Relaxed structures: P-6m2 WC(11-20) on Pmc21 ScAlN2(100) [wurtzite (11-20)]

2 cells of WC(11-20) on 1 of ScAlN2(100), with [1-100] along [001]; the film is strained by +4.4% and −1.9% in the plane and −0.8% along its normal. The learned potential PET-MAD placed the film on the substrate, for up to three pairs of terminations. DFT then relaxed up to 6 Å on each side of the interface, with the rest of the substrate held and the rest of the film rigid, and the same atoms of each slab alone.

The interface (12 Al, 16 C, 24 N, 12 Sc and 16 W atoms), relaxed in r2SCAN+rVV10:
80
Lattice="4.9339 0 0 0 5.9155 0 0 0 43.2" pbc="T T F"
Sc 2.434 1.011 6.606
Sc 4.901 4.91 6.607
N 4.542 0.983 6.741
N 2.078 4.938 6.741
N 1.951 2.125 8.243
N 4.422 3.794 8.244
Al 0.052 1.985 8.286
Al 2.521 3.933 8.285
Sc 2.454 1.039 9.946
Sc 4.924 4.878 9.948
N 4.621 1.086 9.972
N 2.154 4.832 9.973
Al 0.092 2.013 11.61
N 1.97 2.132 11.61
N 4.437 3.784 11.61
Al 2.559 3.903 11.61
Sc 2.464 1.038 13.271
N 4.626 1.085 13.271
N 2.159 4.83 13.271
Sc 4.931 4.878 13.271
Al 0.092 2.013 14.932
N 1.97 2.132 14.932
N 4.437 3.784 14.932
Al 2.559 3.903 14.932
Sc 2.464 1.038 16.593
N 4.626 1.085 16.593
N 2.159 4.83 16.593
Sc 4.931 4.878 16.593
Al 0.092 2.013 18.254
N 1.97 2.132 18.254
N 4.437 3.784 18.254
Al 2.559 3.903 18.254
Sc 2.464 1.038 19.914
N 4.626 1.085 19.914
N 2.159 4.83 19.914
Sc 4.931 4.878 19.914
Al 2.556 3.886 21.51
Al 0.093 2.022 21.575
N 1.977 2.119 21.582
N 4.44 3.81 21.633
N 2.088 4.851 23.065
N 4.622 1.089 23.228
Sc 2.45 1.031 23.259
Sc 4.859 4.902 23.335
Al 2.36 3.985 24.642
Al 0.125 1.897 24.938
N 1.951 2.147 24.881
N 4.349 3.77 25.169
C 4.403 1.113 26.626
C 4.456 4.034 26.64
W 2.852 2.652 26.727
W 2.892 5.572 26.722
C 2.026 1.115 28.043
W 0.408 5.549 28.014
W 0.393 2.581 28.07
C 2.053 4.076 28.103
C 4.516 1.102 29.511
W 2.87 2.592 29.545
C 4.527 4.074 29.506
W 2.873 5.545 29.534
W 0.407 5.548 30.949
C 2.052 1.105 30.966
W 0.406 2.589 30.953
C 2.057 4.073 30.971
C 4.526 1.11 32.409
W 2.877 2.589 32.416
C 4.526 4.067 32.409
W 2.877 5.547 32.416
C 2.056 1.108 33.846
W 0.4 2.588 33.843
C 2.056 4.066 33.846
W 0.4 5.546 33.843
C 4.503 1.108 35.307
W 2.869 2.589 35.339
C 4.503 4.066 35.307
W 2.869 5.547 35.339
C 1.922 1.106 36.595
W 0.503 2.586 36.616
C 1.922 4.064 36.595
W 0.503 5.544 36.616

The strained slab of P-6m2 WC(11-20) alone (16 C and 16 W atoms), relaxed in r2SCAN+rVV10:
32
Lattice="4.9339 0 0 0 5.9155 0 0 0 23.04" pbc="T T F"
C 4.347 1.098 6.612
W 2.934 2.578 6.568
C 4.347 4.056 6.612
W 2.934 5.535 6.568
C 2.004 1.098 7.895
W 0.378 2.577 7.892
C 2.004 4.056 7.895
W 0.378 5.535 7.892
C 4.489 1.098 9.359
W 2.842 2.577 9.363
C 4.489 4.056 9.359
W 2.842 5.535 9.363
C 2.025 1.099 10.804
W 0.382 2.577 10.792
C 2.025 4.056 10.804
W 0.382 5.535 10.792
C 4.496 1.098 12.244
C 4.496 4.056 12.244
W 2.847 2.578 12.251
W 2.847 5.535 12.251
C 2.026 1.097 13.68
W 0.371 2.576 13.678
C 2.026 4.054 13.68
W 0.371 5.534 13.678
C 4.474 1.096 15.142
C 4.474 4.054 15.142
W 2.839 2.578 15.173
W 2.839 5.535 15.173
C 1.892 1.094 16.429
C 1.892 4.052 16.429
W 0.474 2.574 16.451
W 0.474 5.532 16.451

The interface (12 Al, 16 C, 24 N, 12 Sc and 16 W atoms), relaxed in r2SCAN+rVV10:
80
Lattice="4.9339 0 0 0 5.9155 0 0 0 44.8" pbc="T T F"
N 1.918 2.082 7.241
N 4.385 3.836 7.241
Al 0.166 2.229 7.55
Al 2.633 3.689 7.55
Sc 2.455 1.004 8.858
N 4.599 1.103 8.945
N 2.132 4.816 8.944
Sc 4.923 4.914 8.859
N 1.971 2.114 10.548
N 4.437 3.802 10.547
Al 0.088 2.025 10.599
Al 2.554 3.891 10.598
Sc 2.464 1.038 12.226
N 4.626 1.085 12.226
N 2.159 4.83 12.226
Sc 4.931 4.878 12.226
Al 0.092 2.013 13.887
N 1.97 2.132 13.887
N 4.437 3.784 13.887
Al 2.559 3.903 13.887
Sc 2.464 1.038 15.548
N 4.626 1.085 15.548
N 2.159 4.83 15.548
Sc 4.931 4.878 15.548
Al 0.092 2.013 17.209
N 1.97 2.132 17.209
N 4.437 3.784 17.209
Al 2.559 3.903 17.209
Sc 2.464 1.038 18.87
N 4.626 1.085 18.87
N 2.159 4.83 18.87
Sc 4.931 4.878 18.87
Al 0.092 2.013 20.531
N 1.97 2.132 20.531
N 4.437 3.784 20.531
Al 2.559 3.903 20.531
Sc 2.459 0.87 22.049
N 4.595 0.901 21.955
N 2.139 4.675 22.33
Sc 4.856 4.744 22.394
Al 0.061 1.613 23.654
N 1.906 1.817 23.773
Al 2.518 3.535 23.833
N 4.371 3.321 23.936
N 4.516 0.154 24.688
Sc 2.576 0.47 25.139
Sc 4.792 4.326 25.649
N 2.077 4.355 25.647
W 2.375 4.547 27.595
C 3.844 0.115 27.74
C 3.907 3.087 27.701
W 2.436 1.627 27.775
W 4.831 1.59 29.029
W 4.802 4.559 29.028
C 1.519 0.095 29.051
C 1.51 3.121 29.055
C 3.998 0.114 30.511
W 2.357 1.594 30.525
C 3.997 3.072 30.51
W 2.344 4.551 30.523
W 4.823 1.593 31.947
W 4.817 4.55 31.946
C 1.531 0.118 31.96
C 1.53 3.069 31.958
C 4.002 0.114 33.4
W 2.352 1.594 33.407
C 4.002 3.072 33.4
W 2.352 4.551 33.407
C 1.532 0.113 34.837
W 4.81 1.592 34.834
C 1.532 3.07 34.837
W 4.81 4.55 34.834
C 3.979 0.112 36.299
W 2.345 1.594 36.33
C 3.979 3.07 36.299
W 2.345 4.551 36.33
C 1.398 0.11 37.586
W 4.913 1.59 37.607
C 1.398 3.068 37.586
W 4.913 4.548 37.607
